Relaxed structures: Fm-3m Au(111) on Fm-3m K2Te(111)

4 cells of Au(111) on 1 of K2Te(111), with [01-1] along [10-1]; the film is strained by −1.1% and −1.1% in the plane and +1.6% along its normal. The learned potential PET-MAD placed the film on the substrate, for up to three pairs of terminations. DFT then relaxed up to 6 Å on each side of the interface, with the rest of the substrate held and the rest of the film rigid, and the same atoms of each slab alone.

The interface (Au20K8Te4), relaxed in r2SCAN+rVV10:
32
Lattice="5.7496 0 0 -2.8748 4.9793 0 0 0 43.2" pbc="T T F"
K -0.001 3.322 7.573
Te 0 0.001 8.679
K 2.883 1.669 9.892
K 0 0 12.226
Te 2.875 1.66 13.399
K 0 3.32 14.573
K 2.875 1.66 16.92
Te 0 3.32 18.094
K 0 0 19.267
K 0.007 3.325 21.711
Te 0.009 0.004 22.666
K 2.883 1.663 23.255
Au -2.852 4.973 25.609
Au -1.398 2.494 25.984
Au 1.444 2.493 25.983
Au 0.023 4.954 25.984
Au 1.413 0.828 28.322
Au 4.322 0.832 28.33
Au 2.871 3.353 28.321
Au -0.003 3.329 28.389
Au -0.019 1.679 30.724
Au 2.856 1.679 30.724
Au -1.457 4.168 30.724
Au 1.418 4.168 30.724
Au 2.86 0.017 33.137
Au 5.734 0.017 33.137
Au 1.422 2.506 33.137
Au 4.297 2.506 33.137
Au 1.422 0.849 35.611
Au 4.297 0.849 35.611
Au -0.016 3.338 35.611
Au 2.859 3.338 35.611

The strained slab of Fm-3m Au(111) alone (Au20), relaxed in r2SCAN+rVV10:
20
Lattice="5.7496 0 0 -2.8748 4.9793 0 0 0 23.04" pbc="T T F"
Au -1.382 2.463 6.725
Au 1.493 2.463 6.725
Au -2.819 4.952 6.725
Au 0.056 4.952 6.725
Au 1.467 0.82 9.142
Au 4.342 0.82 9.143
Au 0.03 3.31 9.143
Au 2.905 3.31 9.142
Au 0.012 1.663 11.522
Au 2.887 1.663 11.522
Au -1.425 4.153 11.522
Au 1.45 4.153 11.522
Au 0.016 0.001 13.935
Au 2.891 0.001 13.935
Au -1.421 2.491 13.935
Au 1.454 2.491 13.935
Au 1.453 0.833 16.409
Au 4.328 0.833 16.409
Au 0.016 3.323 16.409
Au 2.891 3.323 16.409
